Relaxed structures from a DFT study of O on C's site at the single Shockley stacking fault (4,2) on (0001) in SiC (P63mc)

They can include metastable forms and reference structures, such as a clean host or a free molecule. Learned potentials proposed many of the starting structures, and made any amorphous part.

A guest at one site (C143OSi144), relaxed in r2SCAN:
288
Lattice="9.2357 -5.3322 0 0 10.6644 0 -1.5393 -0.8887 30.214" pbc="T T T"
Si 4.618 -2.663 0.001
Si 7.696 -2.663 0.001
Si 0 0.003 0.001
Si 3.078 0.003 0.001
Si 6.157 0.004 0.001
Si 1.539 2.67 0.001
Si 4.617 2.67 0.001
Si 7.696 2.67 0.001
Si 0 5.336 0.001
Si 3.078 5.336 0.001
Si 6.157 5.336 0.001
Si 1.539 8.002 0.001
C 4.618 -2.66 1.897
C 7.696 -2.66 1.895
C 0 0.006 1.896
C 3.078 0.006 1.896
C 6.156 0.006 1.896
C 1.539 2.673 1.896
C 4.617 2.672 1.895
C 7.696 2.672 1.897
C 0 5.339 1.896
C 3.078 5.339 1.896
C 6.157 5.338 1.896
C 1.539 8.005 1.897
Si 6.158 -3.548 2.52
Si 1.539 -0.882 2.52
Si 4.617 -0.882 2.521
Si 7.696 -0.882 2.519
Si 0 1.784 2.519
Si 3.078 1.784 2.519
Si 6.156 1.784 2.52
Si 1.539 4.451 2.519
Si 4.618 4.45 2.519
Si 7.696 4.45 2.521
Si -0.001 7.117 2.521
Si 3.078 7.117 2.521
C 6.159 -3.546 4.41
C 1.539 -0.879 4.411
C 4.617 -0.88 4.411
C 7.696 -0.879 4.408
C 0 1.787 4.409
C 3.078 1.787 4.409
C 6.155 1.786 4.41
C 1.539 4.453 4.409
C 4.618 4.453 4.408
C 7.696 4.452 4.411
C -0.001 7.12 4.411
C 3.079 7.12 4.411
Si 7.698 -4.435 5.038
Si 3.078 -1.767 5.039
Si 6.158 -1.768 5.036
Si 1.539 0.899 5.032
Si 4.616 0.897 5.038
Si 7.695 0.898 5.034
Si -0.001 3.565 5.033
Si 3.079 3.565 5.033
Si 6.156 3.564 5.036
Si 1.539 6.232 5.036
Si 4.619 6.23 5.034
Si 0 8.898 5.039
C 7.7 -4.434 6.931
C 3.078 -1.763 6.932
C 6.157 -1.767 6.924
C 1.539 0.904 6.924
C 4.614 0.899 6.931
C 7.694 0.9 6.921
C -0.002 3.568 6.922
C 3.08 3.568 6.922
C 6.156 3.566 6.924
C 1.539 6.234 6.924
C 4.62 6.232 6.921
C 0 8.901 6.932
Si 1.539 2.686 7.544
Si 4.619 -2.657 7.557
Si 7.695 -2.654 7.557
Si 0.006 0.015 7.56
Si 3.072 0.015 7.56
Si 6.156 0.01 7.557
Si 4.618 2.679 7.556
Si 7.694 2.676 7.557
Si -0.003 5.347 7.553
Si 3.081 5.347 7.553
Si 6.157 5.342 7.557
Si 1.539 8.009 7.562
C 4.618 -2.656 9.446
C 7.696 -2.654 9.45
C 1.539 2.692 9.444
C 4.618 2.678 9.449
C 7.696 2.676 9.446
C -0.005 5.347 9.443
C 3.083 5.347 9.444
C 0.017 0.024 9.477
C 3.062 0.024 9.477
C 6.153 0.01 9.45
C 6.161 5.343 9.45
C 1.539 8.009 9.455
Si 1.539 0.935 10.022
Si 7.694 -4.432 10.074
Si 3.082 -1.771 10.078
Si 6.151 -1.768 10.079
Si 4.62 0.901 10.074
Si 7.694 0.899 10.083
Si -0.007 3.578 10.069
Si 3.085 3.578 10.069
Si 6.163 3.565 10.079
Si 1.539 6.223 10.076
Si 4.62 6.232 10.083
Si -0.004 8.894 10.078
C 3.13 -1.796 11.939
O 1.539 1.161 11.857
C 1.538 6.201 11.949
C -0.051 8.869 11.94
C 7.728 -4.444 11.957
C 6.158 -1.779 11.962
C 4.585 0.889 11.957
C 7.687 0.88 11.966
C 0 3.566 11.955
C 3.078 3.566 11.955
C 6.155 3.553 11.962
C 4.627 6.213 11.966
Si 6.161 -3.554 12.596
Si 4.62 -0.891 12.589
Si 7.686 -0.887 12.594
Si -0.049 1.836 12.596
Si 3.123 1.835 12.595
Si 6.153 1.779 12.596
Si 4.627 4.445 12.595
Si 7.693 4.441 12.588
Si 1.539 4.45 12.588
Si 0.019 7.103 12.611
Si 3.057 7.104 12.611
Si 1.54 -1.408 12.777
C 0.019 1.763 14.449
C 3.058 1.763 14.448
C 6.162 -3.565 14.476
C 1.538 -0.887 14.539
C 4.613 -0.897 14.475
C 7.695 -0.901 14.477
C 6.151 1.767 14.476
C 1.539 4.438 14.477
C 4.618 4.431 14.477
C 7.7 4.436 14.475
C -0.02 7.087 14.494
C 3.097 7.087 14.494
Si 4.621 -2.682 15.11
Si 7.696 -2.676 15.09
Si 0.003 -0.007 15.11
Si 3.074 -0.007 15.109
Si 6.157 -0.01 15.105
Si 1.539 2.661 15.104
Si 4.617 2.656 15.09
Si 7.692 2.651 15.11
Si -0.008 5.322 15.113
Si 3.086 5.322 15.113
Si 6.155 5.323 15.105
Si 1.539 7.969 15.082
C 4.62 -2.674 16.994
C 7.702 -2.68 16.982
C -0.004 -0.009 16.992
C 3.081 -0.009 16.992
C 6.158 -0.01 16.99
C 1.539 2.654 16.986
C 4.612 2.652 16.982
C 7.693 2.658 16.994
C 0.001 5.318 16.997
C 3.077 5.318 16.997
C 6.155 5.322 16.99
C 1.539 7.977 16.994
Si 7.695 -4.456 17.623
Si 3.075 -1.791 17.619
Si 6.159 -1.787 17.62
Si 1.539 0.876 17.617
Si 4.618 0.876 17.623
Si 7.698 0.879 17.621
Si 0.001 3.544 17.623
Si 3.077 3.544 17.623
Si 6.155 3.545 17.62
Si 1.539 6.208 17.628
Si 4.616 6.212 17.621
Si 0.002 8.873 17.619
C 7.695 -4.452 19.517
C 3.078 -1.786 19.516
C 6.159 -1.786 19.515
C 1.539 0.88 19.514
C 4.619 0.88 19.517
C 7.697 0.88 19.516
C 0 3.544 19.517
C 3.078 3.544 19.517
C 6.154 3.546 19.515
C 1.539 6.209 19.522
C 4.617 6.212 19.516
C 0 8.879 19.516
Si 4.618 -2.674 20.139
Si 7.696 -2.675 20.142
Si 0 -0.009 20.139
Si 3.078 -0.009 20.139
Si 6.158 -0.008 20.14
Si 1.539 2.656 20.141
Si 4.617 2.657 20.142
Si 7.696 2.658 20.139
Si 0 5.323 20.142
Si 3.078 5.323 20.142
Si 6.155 5.324 20.14
Si 1.539 7.99 20.14
C 4.618 -2.672 22.029
C 7.696 -2.672 22.03
C 0 -0.006 22.029
C 3.078 -0.006 22.029
C 6.157 -0.006 22.029
C 1.539 2.66 22.03
C 4.618 2.66 22.03
C 7.696 2.66 22.028
C -0.001 5.326 22.03
C 3.079 5.326 22.03
C 6.157 5.326 22.029
C 1.539 7.992 22.03
Si 6.157 -3.56 22.66
Si 1.539 -0.894 22.66
Si 4.617 -0.894 22.66
Si 7.696 -0.894 22.661
Si 0 1.772 22.661
Si 3.078 1.772 22.661
Si 6.157 1.772 22.66
Si 1.539 4.438 22.661
Si 4.618 4.438 22.661
Si 7.696 4.438 22.66
Si 0 7.104 22.66
Si 3.078 7.104 22.66
C 6.157 -3.558 24.555
C 1.539 -0.891 24.555
C 4.617 -0.891 24.555
C 7.696 -0.892 24.556
C 0 1.775 24.556
C 3.078 1.775 24.556
C 6.157 1.774 24.555
C 1.539 4.441 24.556
C 4.618 4.441 24.556
C 7.696 4.441 24.555
C 0 7.107 24.555
C 3.078 7.107 24.555
Si 4.617 -2.668 25.179
Si 7.696 -2.669 25.179
Si 0 -0.002 25.179
Si 3.078 -0.002 25.179
Si 6.157 -0.002 25.179
Si 1.539 2.664 25.18
Si 4.618 2.664 25.179
Si 7.696 2.664 25.179
Si 0 5.33 25.179
Si 3.078 5.33 25.179
Si 6.157 5.33 25.179
Si 1.539 7.996 25.179
C 4.618 -2.666 27.069
C 7.696 -2.666 27.069
C 0 0 27.069
C 3.078 0 27.069
C 6.157 0 27.069
C 1.539 2.666 27.069
C 4.618 2.666 27.069
C 7.696 2.666 27.069
C 0 5.332 27.069
C 3.078 5.332 27.069
C 6.157 5.332 27.069
C 1.539 7.998 27.069
Si 7.696 -4.443 27.695
Si 3.078 -1.777 27.695
Si 6.157 -1.777 27.695
Si 1.539 0.889 27.695
Si 4.618 0.889 27.695
Si 7.696 0.889 27.695
Si 0 3.555 27.695
Si 3.078 3.556 27.695
Si 6.157 3.555 27.695
Si 1.539 6.222 27.695
Si 4.617 6.222 27.695
Si 0 8.888 27.695
C 7.696 -4.441 29.584
C 3.078 -1.774 29.585
C 6.157 -1.774 29.585
C 1.539 0.892 29.584
C 4.618 0.892 29.585
C 7.696 0.892 29.585
C 0 3.558 29.585
C 3.078 3.558 29.585
C 6.157 3.558 29.585
C 1.539 6.224 29.585
C 4.618 6.224 29.584
C 0 8.89 29.585

A guest at one site (C143OSi144), relaxed in r2SCAN:
288
Lattice="9.2357 -5.3322 0 0 10.6644 0 -1.5393 -0.8887 30.214" pbc="T T T"
Si 4.621 -2.668 -0.002
Si 7.699 -2.668 -0.002
Si 0.003 -0.002 -0.002
Si 3.082 -0.002 -0.002
Si 6.16 -0.002 -0.002
Si 1.542 2.664 -0.002
Si 4.621 2.664 -0.003
Si 7.699 2.664 -0.002
Si 0.003 5.33 -0.002
Si 3.081 5.33 -0.002
Si 6.16 5.33 -0.002
Si 1.542 7.996 -0.003
C 4.624 -2.67 1.893
C 7.702 -2.669 1.894
C 0.005 -0.003 1.893
C 3.084 -0.003 1.893
C 6.163 -0.003 1.893
C 1.544 2.663 1.893
C 4.623 2.663 1.892
C 7.702 2.663 1.893
C 0.005 5.329 1.894
C 3.083 5.329 1.893
C 6.162 5.329 1.894
C 1.545 7.995 1.892
Si 6.163 -3.559 2.518
Si 1.545 -0.892 2.516
Si 4.624 -0.892 2.516
Si 7.703 -0.892 2.518
Si 0.005 1.774 2.517
Si 3.084 1.774 2.516
Si 6.163 1.774 2.516
Si 1.545 4.44 2.518
Si 4.623 4.439 2.517
Si 7.702 4.44 2.518
Si 0.006 7.107 2.517
Si 3.084 7.106 2.516
C 6.166 -3.56 4.408
C 1.547 -0.893 4.406
C 4.626 -0.894 4.406
C 7.705 -0.894 4.408
C 0.008 1.773 4.408
C 3.086 1.773 4.406
C 6.165 1.773 4.405
C 1.547 4.439 4.408
C 4.624 4.437 4.407
C 7.704 4.439 4.408
C 0.008 7.107 4.407
C 3.086 7.104 4.405
Si 7.705 -4.449 5.036
Si 3.087 -1.784 5.03
Si 6.166 -1.783 5.033
Si 1.548 0.884 5.029
Si 4.627 0.884 5.03
Si 7.705 0.885 5.031
Si 0.009 3.549 5.036
Si 3.085 3.549 5.034
Si 6.165 3.55 5.032
Si 1.547 6.217 5.032
Si 4.625 6.215 5.031
Si 0.008 8.884 5.035
C 7.709 -4.45 6.929
C 3.089 -1.786 6.919
C 6.168 -1.784 6.921
C 1.552 0.881 6.921
C 4.63 0.883 6.919
C 7.707 0.885 6.918
C 0.012 3.547 6.929
C 3.085 3.546 6.928
C 6.166 3.549 6.921
C 1.549 6.216 6.921
C 4.626 6.213 6.918
C 0.01 8.885 6.928
Si 3.095 -0.01 7.541
Si 4.629 -2.676 7.55
Si 7.705 -2.671 7.559
Si 0.016 -0.002 7.557
Si 6.171 -0.005 7.55
Si 1.549 2.654 7.557
Si 4.629 2.661 7.553
Si 7.705 2.661 7.554
Si 0.009 5.329 7.554
Si 3.087 5.327 7.554
Si 6.164 5.326 7.554
Si 1.55 7.991 7.554
C 4.628 -2.678 9.44
C 3.101 -0.013 9.44
C 6.172 -0.003 9.441
C 4.629 2.66 9.446
C 7.707 2.664 9.447
C 0.008 5.327 9.443
C 3.085 5.323 9.447
C 6.166 5.327 9.443
C 1.549 7.992 9.447
C 7.706 -2.672 9.452
C 0.029 0.003 9.474
C 1.551 2.64 9.474
Si 1.579 0.866 10.019
Si 7.701 -4.45 10.075
Si 3.096 -1.795 10.066
Si 6.159 -1.778 10.073
Si 4.641 0.882 10.066
Si 7.707 0.885 10.08
Si 0.007 3.555 10.075
Si 3.09 3.55 10.071
Si 6.169 3.555 10.076
Si 1.545 6.211 10.076
Si 4.626 6.214 10.08
Si 0.009 8.88 10.071
C 7.655 -4.478 11.937
C 6.14 -1.768 11.946
O 1.775 0.752 11.853
C 0.009 3.609 11.936
C 3.089 -1.783 11.952
C 4.627 0.883 11.952
C 7.694 0.901 11.963
C 3.063 3.526 11.954
C 6.155 3.554 11.959
C 1.538 6.223 11.959
C 4.606 6.217 11.963
C 0.015 8.914 11.954
Si 6.162 -3.535 12.608
Si 1.566 -0.96 12.593
Si 4.624 -0.892 12.585
Si 7.681 -0.904 12.608
Si 3.151 1.788 12.592
Si 6.163 1.785 12.592
Si 1.538 4.447 12.585
Si 4.617 4.439 12.593
Si 7.692 4.442 12.585
Si 0.003 7.113 12.593
Si 3.075 7.1 12.591
Si -0.449 2.038 12.774
C 1.536 -0.865 14.445
C 3.056 1.767 14.444
C 6.128 -3.561 14.491
C 4.613 -0.886 14.473
C 7.686 -0.861 14.491
C 0.001 1.776 14.536
C 6.146 1.784 14.474
C 1.53 4.444 14.472
C 4.606 4.444 14.473
C 7.691 4.45 14.472
C -0.006 7.119 14.473
C 3.067 7.115 14.474
Si 4.605 -2.668 15.11
Si 7.671 -2.652 15.079
Si -0.004 0.006 15.107
Si 3.074 0.002 15.101
Si 6.152 0.012 15.11
Si 1.531 2.666 15.106
Si 4.609 2.67 15.087
Si 7.688 2.669 15.102
Si -0.012 5.343 15.107
Si 3.07 5.337 15.102
Si 6.142 5.336 15.106
Si 1.531 8.003 15.087
C 4.606 -2.658 16.994
C 7.678 -2.656 16.991
C -0.009 0.001 16.989
C 3.068 0.006 16.983
C 6.144 0.006 16.994
C 1.533 2.673 16.989
C 4.602 2.668 16.979
C 7.687 2.67 16.987
C -0.006 5.338 16.991
C 3.07 5.338 16.987
C 6.148 5.334 16.99
C 1.53 8.01 16.979
Si 7.686 -4.434 17.616
Si 3.069 -1.771 17.62
Si 6.146 -1.771 17.625
Si 1.528 0.895 17.614
Si 4.607 0.893 17.62
Si 7.687 0.892 17.618
Si -0.013 3.559 17.616
Si 3.068 3.562 17.62
Si 6.147 3.558 17.617
Si 1.531 6.227 17.617
Si 4.61 6.227 17.618
Si -0.012 8.892 17.62
C 7.689 -4.44 19.513
C 3.069 -1.772 19.514
C 6.147 -1.772 19.519
C 1.532 0.893 19.511
C 4.608 0.894 19.514
C 7.689 0.892 19.513
C -0.007 3.559 19.513
C 3.072 3.56 19.514
C 6.148 3.557 19.512
C 1.533 6.228 19.512
C 4.611 6.225 19.513
C -0.008 8.89 19.514
Si 4.61 -2.661 20.139
Si 7.689 -2.662 20.137
Si -0.008 0.004 20.136
Si 3.07 0.005 20.138
Si 6.149 0.004 20.139
Si 1.532 2.67 20.136
Si 4.61 2.67 20.139
Si 7.689 2.669 20.137
Si -0.007 5.336 20.136
Si 3.072 5.337 20.137
Si 6.15 5.336 20.136
Si 1.532 8.003 20.139
C 4.612 -2.664 22.027
C 7.691 -2.663 22.027
C -0.005 0.003 22.026
C 3.073 0.003 22.027
C 6.152 0.004 22.027
C 1.534 2.669 22.026
C 4.612 2.669 22.027
C 7.691 2.669 22.026
C -0.005 5.335 22.025
C 3.073 5.335 22.026
C 6.152 5.335 22.025
C 1.534 8.001 22.027
Si 6.152 -3.552 22.657
Si 1.534 -0.886 22.657
Si 4.613 -0.886 22.657
Si 7.692 -0.886 22.657
Si -0.005 1.78 22.657
Si 3.074 1.78 22.657
Si 6.152 1.78 22.658
Si 1.534 4.446 22.657
Si 4.613 4.446 22.657
Si 7.692 4.446 22.657
Si -0.005 7.112 22.657
Si 3.073 7.112 22.658
C 6.154 -3.554 24.552
C 1.537 -0.887 24.553
C 4.615 -0.887 24.553
C 7.694 -0.887 24.552
C -0.002 1.779 24.552
C 3.076 1.779 24.553
C 6.155 1.779 24.553
C 1.537 4.445 24.552
C 4.615 4.445 24.552
C 7.694 4.445 24.552
C -0.003 7.111 24.552
C 3.076 7.111 24.553
Si 4.616 -2.665 25.176
Si 7.694 -2.665 25.176
Si -0.002 0.001 25.176
Si 3.076 0.001 25.176
Si 6.155 0.001 25.176
Si 1.537 2.667 25.176
Si 4.616 2.667 25.176
Si 7.694 2.667 25.176
Si -0.002 5.333 25.176
Si 3.076 5.333 25.176
Si 6.155 5.333 25.176
Si 1.537 7.999 25.176
C 4.618 -2.666 27.066
C 7.696 -2.666 27.066
C 0 0 27.066
C 3.079 0 27.066
C 6.157 0 27.066
C 1.539 2.666 27.066
C 4.618 2.666 27.066
C 7.696 2.666 27.066
C 0 5.332 27.066
C 3.079 5.332 27.066
C 6.157 5.332 27.066
C 1.539 7.998 27.066
Si 7.697 -4.444 27.692
Si 3.079 -1.778 27.692
Si 6.158 -1.778 27.692
Si 1.54 0.888 27.692
Si 4.618 0.888 27.692
Si 7.697 0.888 27.692
Si 0 3.554 27.692
Si 3.079 3.554 27.692
Si 6.157 3.554 27.692
Si 1.54 6.22 27.692
Si 4.618 6.22 27.692
Si 0 8.887 27.692
C 7.699 -4.445 29.581
C 3.081 -1.779 29.582
C 6.16 -1.779 29.582
C 1.542 0.887 29.581
C 4.62 0.887 29.581
C 7.699 0.887 29.581
C 0.002 3.553 29.581
C 3.081 3.553 29.581
C 6.16 3.553 29.582
C 1.542 6.219 29.581
C 4.62 6.219 29.582
C 0.002 8.885 29.581

A guest at one site (C143OSi144), relaxed in r2SCAN:
288
Lattice="9.2357 -5.3322 0 0 10.6644 0 -1.5393 -0.8887 30.214" pbc="T T T"
Si 7.694 -2.667 0
Si 3.077 -0.001 0.001
Si 6.155 -0.001 0.001
Si 9.234 -0.001 0.001
Si 1.537 2.665 0.001
Si 4.616 2.665 0.001
Si 7.694 2.665 0.001
Si 3.077 5.331 0.001
Si 6.155 5.331 0.001
Si 9.234 5.331 0.001
Si 1.537 7.997 0
Si 4.616 7.997 0.001
C 4.613 -2.668 1.896
C 7.692 -2.669 1.895
C -0.004 -0.002 1.896
C 3.075 -0.002 1.896
C 6.153 -0.003 1.897
C 1.535 2.664 1.896
C 4.614 2.664 1.897
C 7.692 2.663 1.896
C -0.004 5.329 1.896
C 3.074 5.33 1.897
C 6.152 5.33 1.896
C 1.535 7.996 1.895
Si 6.152 -3.557 2.519
Si 1.535 -0.891 2.519
Si 4.613 -0.891 2.521
Si 7.693 -0.892 2.52
Si -0.005 1.775 2.519
Si 3.074 1.775 2.52
Si 6.152 1.774 2.521
Si 1.535 4.441 2.521
Si 4.613 4.441 2.521
Si 7.691 4.441 2.519
Si -0.004 7.107 2.519
Si 3.074 7.108 2.52
C 6.15 -3.558 4.408
C 1.533 -0.892 4.409
C 4.611 -0.892 4.411
C 7.691 -0.894 4.41
C -0.007 1.774 4.409
C 3.072 1.774 4.411
C 6.15 1.773 4.411
C 1.533 4.44 4.411
C 4.61 4.44 4.411
C 7.689 4.439 4.409
C -0.006 7.105 4.408
C 3.072 7.108 4.41
Si 7.688 -4.447 5.033
Si 3.072 -1.779 5.038
Si 6.151 -1.782 5.036
Si 1.532 0.885 5.032
Si 4.61 0.884 5.039
Si 7.69 0.884 5.034
Si -0.005 3.55 5.038
Si 3.071 3.55 5.039
Si 6.149 3.55 5.036
Si 1.532 6.218 5.036
Si 4.611 6.218 5.034
Si -0.007 8.882 5.033
C 7.686 -4.448 6.922
C 3.07 -1.778 6.931
C 6.149 -1.782 6.924
C 1.527 0.882 6.924
C 4.607 0.883 6.932
C 7.689 0.882 6.921
C -0.005 3.548 6.931
C 3.068 3.548 6.932
C 6.148 3.55 6.925
C 1.531 6.217 6.924
C 4.608 6.219 6.921
C -0.009 8.88 6.922
Si -0.016 -0.009 7.544
Si 4.61 -2.67 7.557
Si 7.687 -2.67 7.556
Si 3.064 -0.001 7.56
Si 6.151 -0.005 7.557
Si 1.531 2.655 7.56
Si 4.61 2.662 7.562
Si 7.687 2.658 7.553
Si -0.007 5.328 7.557
Si 3.071 5.33 7.557
Si 6.145 5.329 7.553
Si 1.53 7.992 7.556
C 7.687 -2.67 9.449
C -0.021 -0.012 9.443
C 6.15 -0.004 9.446
C 7.688 2.656 9.444
C 3.072 5.329 9.446
C 6.144 5.33 9.444
C 1.531 7.993 9.449
C 4.608 -2.667 9.45
C 3.051 0.004 9.477
C 1.529 2.641 9.477
C 4.61 2.662 9.455
C -0.005 5.325 9.45
Si 1.501 0.867 10.022
Si 7.674 -4.447 10.069
Si 3.071 -1.784 10.074
Si 6.147 -1.776 10.08
Si 4.616 0.883 10.078
Si 7.69 0.883 10.083
Si -0.009 3.552 10.074
Si 3.072 3.556 10.078
Si 6.157 3.555 10.076
Si 1.535 6.212 10.08
Si 4.609 6.219 10.083
Si -0.015 8.87 10.069
O 1.304 0.753 11.856
C 4.66 0.854 11.939
C 3.07 3.609 11.938
C 6.177 3.567 11.947
C 7.689 -4.448 11.955
C 6.161 -1.777 11.962
C 3.064 -1.749 11.958
C 7.71 0.884 11.966
C 0.017 3.528 11.958
C 1.542 6.224 11.962
C 4.62 6.235 11.966
C -0.008 8.883 11.955
Si 6.151 -3.546 12.594
Si 1.515 -0.956 12.594
Si 4.624 -0.889 12.588
Si 7.699 -0.892 12.596
Si -0.07 1.79 12.594
Si 6.151 1.8 12.612
Si 1.542 4.449 12.588
Si 4.634 4.427 12.612
Si 7.692 4.441 12.589
Si 0.005 7.1 12.594
Si 3.077 7.113 12.596
Si 3.542 2.045 12.783
C 1.543 -0.863 14.447
C 0.025 1.768 14.447
C 6.169 -3.547 14.476
C 4.625 -0.881 14.475
C 7.71 -0.888 14.476
C 3.077 1.776 14.54
C 6.189 1.772 14.495
C 1.55 4.445 14.475
C 7.702 4.447 14.477
C 4.629 4.474 14.495
C 0.013 7.116 14.476
C 3.086 7.121 14.476
Si 4.628 -2.661 15.105
Si 7.707 -2.66 15.09
Si 0.005 0.003 15.104
Si 3.085 0.007 15.109
Si 6.174 0.005 15.11
Si 1.549 2.668 15.109
Si 4.645 2.682 15.08
Si 7.711 2.664 15.114
Si 0.009 5.338 15.105
Si 3.092 5.345 15.11
Si 6.163 5.346 15.114
Si 1.549 8.004 15.09
C 4.629 -2.661 16.99
C 7.713 -2.663 16.982
C 0.012 0.007 16.986
C 3.089 0.003 16.992
C 6.167 0.002 16.994
C 1.547 2.674 16.992
C 4.638 2.678 16.994
C 7.71 2.675 16.998
C 0.01 5.339 16.99
C 3.086 5.34 16.994
C 6.172 5.339 16.998
C 1.55 8.011 16.982
Si 7.708 -4.438 17.623
Si 3.092 -1.771 17.623
Si 6.168 -1.773 17.62
Si 1.552 0.896 17.617
Si 4.63 0.899 17.619
Si 7.705 0.896 17.621
Si 0.012 3.563 17.623
Si 3.094 3.56 17.619
Si 6.169 3.562 17.628
Si 1.548 6.228 17.62
Si 4.628 6.225 17.621
Si 0.011 8.894 17.623
C 7.708 -4.437 19.517
C 3.088 -1.774 19.517
C 6.168 -1.775 19.515
C 1.548 0.894 19.514
C 4.626 0.894 19.516
C 7.705 0.894 19.516
C 0.008 3.561 19.517
C 3.087 3.56 19.516
C 6.169 3.561 19.522
C 1.547 6.229 19.515
C 4.627 6.225 19.516
C 0.011 8.893 19.517
Si 4.627 -2.662 20.14
Si 7.706 -2.661 20.142
Si 0.01 0.006 20.141
Si 3.088 0.005 20.139
Si 6.165 0.004 20.139
Si 1.548 2.671 20.139
Si 4.627 2.671 20.14
Si 7.706 2.672 20.142
Si 0.008 5.338 20.14
Si 3.087 5.337 20.139
Si 6.167 5.338 20.142
Si 1.548 8.004 20.142
C 4.625 -2.662 22.029
C 7.703 -2.662 22.03
C 0.007 0.004 22.03
C 3.085 0.004 22.029
C 6.164 0.003 22.028
C 1.546 2.669 22.029
C 4.624 2.67 22.03
C 7.704 2.669 22.03
C 0.007 5.336 22.029
C 3.085 5.336 22.028
C 6.164 5.337 22.03
C 1.546 8.002 22.03
Si 6.163 -3.551 22.661
Si 1.545 -0.885 22.66
Si 4.624 -0.885 22.66
Si 7.702 -0.885 22.66
Si 0.006 1.781 22.66
Si 3.085 1.781 22.66
Si 6.163 1.781 22.66
Si 1.545 4.447 22.66
Si 4.624 4.447 22.66
Si 7.702 4.447 22.66
Si 0.006 7.113 22.661
Si 3.085 7.113 22.66
C 6.161 -3.553 24.556
C 1.543 -0.887 24.556
C 4.621 -0.887 24.555
C 7.7 -0.887 24.555
C 0.004 1.779 24.556
C 3.082 1.779 24.555
C 6.161 1.779 24.555
C 1.543 4.445 24.555
C 4.621 4.446 24.555
C 7.7 4.445 24.556
C 0.004 7.111 24.556
C 3.082 7.112 24.555
Si 4.621 -2.664 25.179
Si 7.7 -2.664 25.179
Si 0.003 0.002 25.179
Si 3.082 0.002 25.179
Si 6.16 0.002 25.179
Si 1.543 2.668 25.179
Si 4.621 2.668 25.179
Si 7.7 2.668 25.179
Si 0.003 5.334 25.179
Si 3.082 5.334 25.179
Si 6.16 5.334 25.179
Si 1.543 8 25.179
C 4.619 -2.666 27.069
C 7.697 -2.666 27.069
C 0.001 0.001 27.069
C 3.079 0.001 27.069
C 6.158 0 27.069
C 1.54 2.667 27.069
C 4.619 2.667 27.069
C 7.697 2.667 27.069
C 0.001 5.333 27.069
C 3.079 5.333 27.069
C 6.158 5.333 27.069
C 1.54 7.999 27.069
Si 7.697 -4.443 27.695
Si 3.079 -1.777 27.695
Si 6.158 -1.777 27.695
Si 1.54 0.889 27.695
Si 4.618 0.889 27.695
Si 7.697 0.889 27.695
Si 0.001 3.555 27.695
Si 3.079 3.555 27.695
Si 6.158 3.555 27.695
Si 1.54 6.221 27.695
Si 4.618 6.221 27.695
Si 0.001 8.887 27.695
C 7.695 -4.444 29.584
C 3.077 -1.778 29.585
C 6.156 -1.778 29.584
C 1.538 0.888 29.585
C 4.616 0.888 29.585
C 7.695 0.888 29.584
C -0.001 3.554 29.585
C 3.077 3.554 29.585
C 6.155 3.554 29.585
C 1.538 6.22 29.584
C 4.616 6.22 29.584
C -0.002 8.886 29.584
